Relaxed structures: F-43m TaRuSb(100) on I-4 ZnGa2Te4(100)

4 cells of TaRuSb(100) on 1 of ZnGa2Te4(100), with [010] along [010]; the film is strained by −2.7% and −3.7% in the plane and +3.2% along its normal. The learned potential PET-MAD placed the film on the substrate, for up to three pairs of terminations. DFT then relaxed up to 6 Å on each side of the interface, with the rest of the substrate held and the rest of the film rigid, and the same atoms of each slab alone.

The interface (16 Ga, 32 Ru, 32 Sb, 32 Ta, 32 Te and 8 Zn atoms), relaxed in r2SCAN+rVV10:
152
Lattice="5.9775 0 0 0 11.8225 0 0 0 64" pbc="T T F"
Te 4.536 7.309 7.34
Te 1.435 10.416 7.428
Ga 5.94 8.798 8.847
Zn 3.367 6.391 9.363
Ga 2.614 11.374 9.43
Te 1.415 1.615 10.433
Te 4.578 4.334 10.454
Te 1.5 7.566 10.694
Te 4.485 10.184 10.691
Zn 0.006 0.038 12.077
Ga 3.004 2.971 12.073
Ga 0.007 5.898 12.065
Te 4.397 7.489 13.464
Te 1.596 10.245 13.48
Te 4.569 1.577 13.668
Te 1.393 4.334 13.652
Ga 2.989 0 15.06
Zn 2.989 5.911 15.06
Ga 0 8.867 15.06
Te 1.409 1.577 16.453
Te 4.585 4.334 16.469
Te 4.381 10.245 16.64
Te 1.58 7.489 16.656
Zn 0 0 18.049
Ga 2.989 2.956 18.049
Ga 0 5.911 18.049
Te 4.397 7.489 19.442
Te 1.596 10.245 19.457
Te 4.569 1.577 19.645
Te 1.393 4.334 19.629
Ga 2.989 0 21.038
Zn 2.989 5.911 21.038
Ga 0 8.867 21.038
Te 1.409 1.577 22.43
Te 4.585 4.334 22.446
Te 1.58 7.489 22.634
Te 4.381 10.245 22.618
Zn 0 0 24.026
Ga 2.989 2.956 24.026
Ga 0 5.911 24.026
Te 4.397 7.489 25.419
Te 1.596 10.245 25.435
Te 4.569 1.577 25.622
Te 1.393 4.334 25.607
Zn 2.764 6.09 27.012
Ga 0.008 8.902 27.045
Ga 3.141 11.684 27.016
Te 4.496 4.445 28.021
Te 1.337 1.119 28.363
Te 4.484 10.182 28.738
Te 1.323 7.452 28.833
Ga 2.889 2.905 29.353
Ga 4.964 6.143 30.056
Zn 0.724 11.034 30.455
Te 4.792 1.705 30.67
Te 1.285 4.533 30.671
Ru 3.048 6.466 31.754
Ru 2.691 0.485 31.874
Sb 1.281 7.862 33.149
Sb 4.422 4.783 33.227
Ta 1.209 10.746 33.202
Sb 4.276 10.72 33.205
Ta 4.259 1.906 33.337
Ta 1.392 4.88 33.343
Ta 4.367 7.859 33.267
Sb 1.198 1.986 33.362
Ru 2.793 9.254 34.846
Ru 5.746 0.375 34.875
Ru 2.819 3.416 34.91
Ru 5.816 6.338 34.855
Ta 4.307 4.866 36.447
Ta 1.309 7.808 36.425
Sb 4.297 7.801 36.445
Sb 1.305 10.749 36.435
Ta 4.278 10.736 36.427
Ta 1.306 1.881 36.452
Sb 4.295 1.887 36.469
Sb 1.301 4.856 36.479
Ru 2.8 0.412 38.036
Ru 5.789 3.368 38.036
Ru 2.8 6.324 38.036
Ru 5.789 9.279 38.036
Sb 1.305 1.89 39.619
Ta 4.293 1.892 39.619
Ta 1.304 4.848 39.619
Sb 4.294 4.846 39.619
Sb 1.305 7.801 39.619
Ta 4.293 7.803 39.619
Ta 1.304 10.759 39.619
Sb 4.294 10.757 39.619
Ru 5.789 0.412 41.203
Ru 2.8 3.368 41.203
Ru 5.789 6.324 41.203
Ru 2.8 9.279 41.203
Ta 1.304 1.892 42.787
Sb 4.294 1.89 42.787
Sb 1.305 4.846 42.787
Ta 4.293 4.848 42.787
Ta 1.304 7.803 42.787
Sb 4.294 7.801 42.787
Sb 1.305 10.757 42.787
Ta 4.293 10.759 42.787
Ru 2.8 0.412 44.371
Ru 5.789 3.368 44.371
Ru 2.8 6.324 44.371
Ru 5.789 9.279 44.371
Sb 1.305 1.89 45.955
Ta 4.293 1.892 45.955
Ta 1.304 4.848 45.955
Sb 4.294 4.846 45.955
Sb 1.305 7.801 45.955
Ta 4.293 7.803 45.955
Ta 1.304 10.759 45.955
Sb 4.294 10.757 45.955
Ru 5.789 0.412 47.538
Ru 2.8 3.368 47.538
Ru 5.789 6.324 47.538
Ru 2.8 9.279 47.538
Ta 1.304 1.892 49.122
Sb 4.294 1.89 49.122
Sb 1.305 4.846 49.122
Ta 4.293 4.848 49.122
Ta 1.304 7.803 49.122
Sb 4.294 7.801 49.122
Sb 1.305 10.757 49.122
Ta 4.293 10.759 49.122
Ru 2.8 0.412 50.706
Ru 5.789 3.368 50.706
Ru 2.8 6.324 50.706
Ru 5.789 9.279 50.706
Sb 1.305 1.892 52.251
Ta 4.287 1.885 52.303
Sb 4.294 4.844 52.252
Ta 1.309 4.851 52.305
Sb 1.305 7.803 52.251
Ta 4.287 7.796 52.303
Ta 1.309 10.762 52.305
Sb 4.294 10.755 52.252
Ru 5.788 0.411 53.841
Ru 2.8 3.366 53.845
Ru 5.788 6.322 53.841
Ru 2.8 9.277 53.845
Ta 1.192 1.997 55.309
Ta 4.397 4.741 55.314
Ta 1.192 7.908 55.309
Ta 4.397 10.652 55.314
Sb 4.084 1.682 55.678
Sb 1.51 5.049 55.678
Sb 4.084 7.594 55.678
Sb 1.51 10.96 55.678
Ru 5.787 3.364 56.746
Ru 5.787 9.275 56.746

The strained slab of F-43m TaRuSb(100) alone (32 Ru, 32 Sb and 32 Ta atoms), relaxed in r2SCAN+rVV10:
96
Lattice="5.9775 0 0 0 11.8225 0 0 0 38.4" pbc="T T F"
Ru 2.817 0.337 6.789
Ru 2.818 6.248 6.789
Sb 1.122 2.017 7.886
Sb 4.513 4.566 7.886
Sb 1.122 7.928 7.885
Sb 4.512 10.477 7.886
Ta 4.188 1.698 8.238
Ta 1.446 4.884 8.238
Ta 4.188 7.609 8.238
Ta 1.445 10.795 8.238
Ru 5.806 0.335 9.714
Ru 2.817 3.291 9.72
Ru 5.806 6.247 9.714
Ru 2.817 9.202 9.72
Ta 1.318 1.817 11.25
Sb 4.314 1.814 11.307
Sb 1.321 4.768 11.307
Ta 4.317 4.766 11.25
Ta 1.318 7.728 11.25
Sb 4.314 7.725 11.307
Sb 1.321 10.68 11.307
Ta 4.317 10.677 11.25
Ru 2.818 0.335 12.865
Ru 5.807 3.291 12.865
Ru 2.818 6.246 12.865
Ru 5.807 9.202 12.865
Sb 1.323 1.813 14.448
Ta 4.311 1.815 14.448
Ta 1.322 4.77 14.448
Sb 4.312 4.769 14.448
Sb 1.323 7.724 14.448
Ta 4.311 7.726 14.448
Ta 1.322 10.682 14.448
Sb 4.312 10.68 14.448
Ru 5.807 0.335 16.032
Ru 2.818 3.291 16.032
Ru 5.807 6.246 16.032
Ru 2.818 9.202 16.032
Ta 1.322 1.815 17.616
Sb 4.312 1.813 17.616
Sb 1.323 4.769 17.616
Ta 4.311 4.77 17.616
Ta 1.322 7.726 17.616
Sb 4.312 7.724 17.616
Sb 1.323 10.68 17.616
Ta 4.311 10.682 17.616
Ru 2.818 0.335 19.2
Ru 5.807 3.291 19.2
Ru 2.818 6.246 19.2
Ru 5.807 9.202 19.2
Sb 1.323 1.813 20.784
Ta 4.311 1.815 20.784
Ta 1.322 4.77 20.784
Sb 4.312 4.769 20.784
Sb 1.323 7.724 20.784
Ta 4.311 7.726 20.784
Ta 1.322 10.682 20.784
Sb 4.312 10.68 20.784
Ru 5.807 0.335 22.367
Ru 2.818 3.291 22.367
Ru 5.807 6.246 22.367
Ru 2.818 9.202 22.367
Ta 1.322 1.815 23.951
Sb 4.312 1.813 23.951
Sb 1.323 4.769 23.951
Ta 4.311 4.77 23.951
Ta 1.322 7.726 23.951
Sb 4.312 7.724 23.951
Sb 1.323 10.68 23.951
Ta 4.311 10.682 23.951
Ru 2.818 0.335 25.535
Ru 5.807 3.291 25.535
Ru 2.818 6.246 25.535
Ru 5.807 9.202 25.535
Sb 1.323 1.815 27.08
Ta 4.305 1.808 27.132
Ta 1.327 4.774 27.134
Sb 4.312 4.767 27.081
Sb 1.323 7.726 27.08
Ta 4.305 7.719 27.132
Ta 1.327 10.685 27.134
Sb 4.312 10.678 27.081
Ru 5.806 0.334 28.67
Ru 2.818 3.289 28.674
Ru 5.806 6.245 28.67
Ru 2.818 9.2 28.674
Ta 1.211 1.92 30.138
Ta 4.415 4.664 30.143
Ta 1.211 7.831 30.138
Ta 4.415 10.575 30.143
Sb 4.102 1.605 30.508
Sb 1.528 4.972 30.507
Sb 4.102 7.516 30.508
Sb 1.528 10.883 30.507
Ru 5.806 3.287 31.576
Ru 5.806 9.198 31.576
